Relaxed point defects in C3OF2 (P21/c)

Each is one defect in a periodic cell, named by the atoms that it adds and removes. Nearby atoms may have rearranged, and its site needn't be the most stable one. Unless it was free, the lattice is the bulk crystal's, which may come from another functional.

V in place of one C atom (C47F32O16V, charge +2, atomic moments summing to 0.9 μB), loosely relaxed in HSE06:
96
Lattice="0 10.3212 0 -3.8427 5.1606 -8.1006 -13.0823 0 0.1933" pbc="T T T"
C -4.948 11.348 -8.083
C -11.479 11.038 -7.979
F -12.645 6.416 -7.939
F -5.899 12.25 -7.916
C -4.864 6.208 -7.791
F -12.445 11.914 -7.803
C -15.678 14.851 -7.812
F -5.875 7.048 -7.616
C -9.1 10.393 -7.441
C -10.199 11.368 -7.325
C -3.752 11.538 -7.251
C -9.179 5.432 -7.158
C -15.748 10.558 -7.179
C -10.432 6.217 -7.099
C -15.652 5.506 -6.899
C -3.726 6.382 -6.879
F -7.97 10.711 -6.843
O -10.042 12.438 -6.769
O -3.686 12.461 -6.457
O -10.519 7.214 -6.425
F -14.688 10.764 -6.422
F -8.229 5.759 -6.337
F -14.608 5.72 -6.133
O -3.739 7.225 -5.989
O -11.971 4.571 -5.651
F -7.866 8.21 -5.722
O -5.629 4.716 -5.569
F -13.813 8.265 -5.537
O -5.135 9.558 -5.467
O -11.717 9.917 -5.431
F -7.526 13.145 -5.322
F -14.125 13.307 -5.246
C -11.876 3.644 -4.867
C -5.391 3.755 -4.878
C -6.869 7.883 -4.937
C -5.651 8.573 -4.937
C -12.847 7.996 -4.685
C -11.711 8.93 -4.721
C -6.38 12.982 -4.729
C -12.996 13.049 -4.617
F -9.649 4.254 -4.389
F -3.278 4.618 -4.247
C -10.621 3.393 -4.144
C -4.118 3.63 -4.122
C -6.912 6.885 -4.024
F -9.543 9.469 -3.966
C -6.075 11.894 -4.015
F -7.935 6.1 -3.88
V -4.019 8.93 -3.924
C -12.87 6.972 -3.828
C -10.565 8.637 -3.847
F -6.918 10.892 -3.826
C -12.849 12.006 -3.799
F -13.879 6.137 -3.695
F -2.421 8.36 -3.711
F -13.812 11.131 -3.579
C -4.745 11.739 -3.463
C -3.837 2.532 -3.405
C -10.475 2.36 -3.317
C -5.799 6.579 -3.083
O -4.361 10.604 -3.06
C -11.598 11.767 -3.058
C -11.704 6.662 -2.988
C -10.573 7.6 -3.014
F -2.704 2.358 -2.769
O -5.574 5.442 -2.751
F -9.346 2.093 -2.694
C -5.034 7.744 -2.489
O -11.654 5.639 -2.334
O -11.492 10.849 -2.27
F -9.572 7.306 -2.206
O -6.107 8.475 -1.857
F -8.37 9.584 -1.66
F -4.168 7.25 -1.593
F -2.305 4.94 -1.533
O -6.769 2.805 -1.431
O -13.363 3.132 -1.378
F -2.075 10.23 -1.416
F -8.887 4.493 -1.272
O -13.122 8.454 -1.248
C -6.168 9.321 -0.893
C -6.664 3.826 -0.775
C -1.225 5.148 -0.807
C -7.456 9.959 -0.797
C -13.241 4.133 -0.706
C -7.774 4.783 -0.634
C -1.049 10.407 -0.612
C -13.027 9.434 -0.541
F -4.422 3.269 -0.287
C -5.399 4.138 -0.088
F -11.096 3.422 -0.013
F -3.967 9.023 -0.009
C -5.127 9.631 0.039
C -7.676 0.615 0.099
C -12.025 4.348 0.107
F -10.819 8.877 0.097

V in place of one C atom (C47F32O16V, charge +1), loosely relaxed in HSE06:
96
Lattice="0 10.3212 0 -3.8427 5.1606 -8.1006 -13.0823 0 0.1933" pbc="T T T"
C -11.601 5.98 -7.975
C -4.958 11.284 -8.019
C -4.984 6.134 -7.905
C -11.456 11.082 -7.905
C -15.822 14.735 -7.887
F -12.581 6.843 -7.842
F -5.931 12.157 -7.83
F -5.981 6.983 -7.735
F -12.441 11.937 -7.722
C -9.279 5.296 -7.299
C -9.107 10.426 -7.297
C -10.394 6.25 -7.177
C -15.717 10.56 -7.171
C -10.22 11.38 -7.157
C -3.75 11.502 -7.209
C -15.745 5.455 -7.055
C -3.785 6.387 -7.09
F -8.207 5.533 -6.574
F -8.009 10.701 -6.615
O -10.31 7.237 -6.476
O -10.119 12.388 -6.489
F -14.642 10.802 -6.447
O -3.695 12.424 -6.413
F -14.674 5.703 -6.336
O -3.736 7.338 -6.323
F -7.786 8.006 -5.664
F -13.625 8.221 -5.73
O -11.993 4.668 -5.498
O -5.559 4.808 -5.494
O -5.204 9.632 -5.485
O -11.607 9.923 -5.403
F -14.106 13.332 -5.222
F -7.52 13.297 -5.224
C -6.74 7.805 -4.895
C -5.6 8.605 -4.916
C -11.885 3.706 -4.765
C -5.359 3.845 -4.786
C -12.735 7.965 -4.8
C -11.598 8.895 -4.755
C -12.985 13.072 -4.576
C -6.372 13.103 -4.635
F -9.679 4.34 -4.221
F -3.212 4.65 -4.208
F -2.22 8.833 -4.19
V -3.923 9.101 -4.109
C -10.639 3.456 -4.022
C -4.092 3.696 -4.042
C -6.645 6.832 -3.966
F -9.432 9.373 -3.952
C -12.84 6.976 -3.912
C -10.476 8.569 -3.866
C -6.087 11.996 -3.941
F -7.606 5.983 -3.762
F -13.891 6.186 -3.811
F -6.946 11.008 -3.766
C -12.84 12.014 -3.782
F -13.799 11.127 -3.587
C -4.752 11.806 -3.417
C -3.83 2.587 -3.337
C -10.491 2.393 -3.232
C -5.426 6.606 -3.12
C -4.356 7.621 -3.084
O -4.349 10.65 -3.118
C -11.721 6.65 -3.017
C -10.539 7.527 -3.04
C -11.597 11.767 -3.032
F -2.68 2.366 -2.742
F -9.367 2.126 -2.598
O -5.349 5.556 -2.516
O -11.742 5.65 -2.325
O -11.497 10.814 -2.285
F -9.562 7.196 -2.221
F -3.419 7.264 -2.213
O -6.785 8.182 -1.556
O -6.67 2.931 -1.46
F -2.304 4.836 -1.445
F -8.915 9.81 -1.381
O -13.326 3.087 -1.323
F -8.808 4.583 -1.287
O -13.271 8.328 -1.298
F -2.307 10 -1.338
C -6.595 3.922 -0.757
C -6.721 9.144 -0.811
C -13.21 4.097 -0.662
C -1.22 5.08 -0.74
C -7.842 10.077 -0.673
C -7.715 4.86 -0.606
C -13.188 9.307 -0.587
C -1.221 10.256 -0.635
F -4.372 3.359 -0.203
F -4.515 8.56 -0.168
F -11.022 3.468 -0.058
C -5.363 4.211 -0.003
C -5.511 9.412 -0.02
C -11.98 4.352 0.111
F -10.994 8.717 0.058

V in place of one C atom (C47F32O16V, atomic moments summing to 0.7 μB), loosely relaxed in HSE06:
96
Lattice="0 10.3212 0 -3.8427 5.1606 -8.1006 -13.0823 0 0.1933" pbc="T T T"
F -8.206 8.594 -7.973
C -4.971 6.064 -7.938
C -9.187 9.471 -7.875
C -11.385 11.265 -7.887
F -6.021 11.956 -7.933
F -12.527 6.825 -7.772
F -5.942 6.943 -7.775
F -12.355 12.156 -7.787
C -9.238 5.196 -7.471
C -15.706 10.564 -7.33
C -3.786 11.448 -7.346
C -10.326 6.161 -7.238
C -3.738 6.315 -7.174
C -15.725 5.348 -7.132
C -9.107 10.553 -7.105
C -10.194 11.54 -7.071
F -8.126 5.349 -6.786
F -14.595 10.924 -6.727
O -3.748 12.417 -6.611
O -10.217 7.087 -6.462
O -3.625 7.299 -6.47
F -14.637 5.59 -6.436
F -8.049 10.825 -6.365
O -10.109 12.558 -6.413
F -13.805 8.246 -5.625
O -12.061 4.692 -5.503
O -11.691 9.877 -5.5
O -5.596 9.612 -5.433
F -7.759 7.395 -5.324
F -14.082 13.24 -5.341
O -5.666 5.248 -4.945
C -5.734 8.459 -4.889
F -2.71 9.594 -4.877
F -7.656 3.345 -4.825
C -11.932 3.73 -4.773
C -6.553 7.428 -4.769
C -12.835 7.967 -4.784
C -11.677 8.87 -4.819
C -12.981 13.031 -4.649
C -6.448 3.056 -4.369
C -5.432 4.001 -4.428
F -3.155 4.499 -4.153
F -9.821 4.516 -4.097
F -9.474 9.331 -4.113
V -4.266 9.42 -4.134
C -10.713 3.556 -3.965
C -4.161 3.638 -4.009
C -6.117 6.24 -4.015
C -10.52 8.538 -3.978
C -12.888 6.96 -3.916
C -12.803 11.968 -3.867
F -13.934 6.168 -3.786
C -6.214 12.135 -3.826
F -13.704 11.016 -3.723
F -7.208 11.26 -3.707
C -3.924 2.393 -3.464
C -4.952 11.783 -3.363
F -7.16 5.712 -3.316
C -4.105 7.697 -3.263
C -10.535 2.495 -3.179
C -11.738 6.635 -3.063
C -10.552 7.503 -3.141
C -11.578 11.786 -3.071
F -2.705 2.072 -3.042
C -4.979 6.539 -3.031
O -4.75 10.547 -2.83
F -2.94 7.557 -2.636
F -9.442 2.3 -2.471
O -11.75 5.65 -2.351
F -9.544 7.173 -2.365
O -11.449 10.812 -2.357
O -4.784 5.774 -2.112
O -6.865 8.264 -1.82
F -8.963 9.919 -1.463
O -13.26 2.941 -1.354
F -2.323 4.547 -1.438
O -13.315 8.268 -1.377
F -2.325 9.959 -1.369
O -6.617 3.022 -1.26
F -8.707 4.721 -1.246
C -6.763 9.175 -1.022
C -1.243 4.877 -0.765
C -7.857 10.121 -0.781
C -13.185 3.957 -0.692
C -1.235 10.185 -0.661
C -6.536 4.033 -0.594
C -13.214 9.228 -0.64
C -7.634 5.012 -0.542
F -4.569 8.486 -0.464
C -5.531 9.366 -0.246
F -10.944 3.471 -0.147
F -11.011 8.61 -0.056
C -11.952 4.301 0.029
C -1.17 5.96 0.007
C -7.722 0.798 0.091
C -11.988 9.473 0.136

V in place of one C atom (C47F32O16V, charge -1), loosely relaxed in HSE06:
96
Lattice="0 10.3212 0 -3.8427 5.1606 -8.1006 -13.0823 0 0.1933" pbc="T T T"
C -5.019 11.088 -8.063
F -8.2 8.632 -7.996
C -4.958 6.062 -7.891
C -9.175 9.514 -7.907
C -11.385 11.29 -7.9
F -6.031 11.915 -7.899
F -12.53 6.852 -7.806
F -12.369 12.166 -7.779
F -5.925 6.947 -7.746
C -9.253 5.201 -7.51
C -10.329 6.175 -7.278
C -15.7 10.564 -7.322
C -3.787 11.439 -7.335
C -15.712 5.349 -7.108
C -3.718 6.326 -7.147
C -9.108 10.588 -7.124
C -10.199 11.564 -7.082
F -8.136 5.331 -6.825
F -14.581 10.948 -6.749
O -3.74 12.429 -6.633
O -10.23 7.098 -6.496
O -3.575 7.33 -6.48
F -14.612 5.596 -6.431
F -8.064 10.854 -6.363
O -10.132 12.573 -6.403
F -13.786 8.257 -5.655
O -12.056 4.704 -5.494
O -11.675 9.882 -5.51
O -5.656 9.613 -5.393
F -14.066 13.246 -5.355
F -7.808 7.318 -5.343
O -5.69 5.22 -4.945
C -5.799 8.445 -4.858
F -2.709 9.611 -4.95
F -7.669 3.305 -4.764
C -11.927 3.741 -4.767
C -6.595 7.407 -4.756
C -12.833 7.98 -4.798
C -11.668 8.874 -4.83
C -12.973 13.038 -4.653
C -5.437 3.978 -4.429
C -6.441 3.025 -4.337
F -3.145 4.462 -4.199
V -4.252 9.316 -4.16
F -9.824 4.534 -4.081
F -9.467 9.327 -4.12
C -10.712 3.571 -3.954
C -4.161 3.611 -4.03
C -6.115 6.24 -4.013
C -10.514 8.539 -3.986
C -12.902 6.982 -3.92
C -12.796 11.972 -3.875
F -13.95 6.196 -3.792
C -6.195 12.105 -3.795
F -13.686 11.012 -3.743
F -7.205 11.242 -3.65
C -3.915 2.367 -3.488
C -4.926 11.741 -3.36
F -7.132 5.677 -3.281
C -4.12 7.691 -3.294
C -10.536 2.509 -3.169
F -2.677 2.061 -3.091
C -4.937 6.534 -3.063
C -11.754 6.653 -3.066
C -10.562 7.51 -3.144
C -11.574 11.796 -3.073
O -4.7 10.516 -2.836
F -9.449 2.315 -2.452
F -2.971 7.654 -2.533
O -11.769 5.665 -2.357
F -9.563 7.175 -2.358
O -11.442 10.816 -2.367
O -4.755 5.736 -2.148
O -6.942 8.22 -1.78
F -8.986 9.938 -1.479
F -2.311 4.501 -1.412
O -13.3 8.273 -1.352
O -13.231 2.927 -1.342
O -6.621 3.049 -1.266
F -8.704 4.749 -1.261
F -2.318 9.967 -1.318
C -6.796 9.166 -1.037
C -7.871 10.14 -0.81
C -13.171 3.94 -0.672
C -1.238 4.844 -0.736
C -6.523 4.074 -0.625
C -7.626 5.048 -0.568
C -13.209 9.225 -0.604
C -1.228 10.18 -0.613
F -4.61 8.469 -0.464
C -5.557 9.365 -0.277
F -10.919 3.485 -0.15
C -11.94 4.3 0.04
F -10.998 8.613 -0.038
C -7.726 0.82 0.053
C -11.981 9.472 0.166
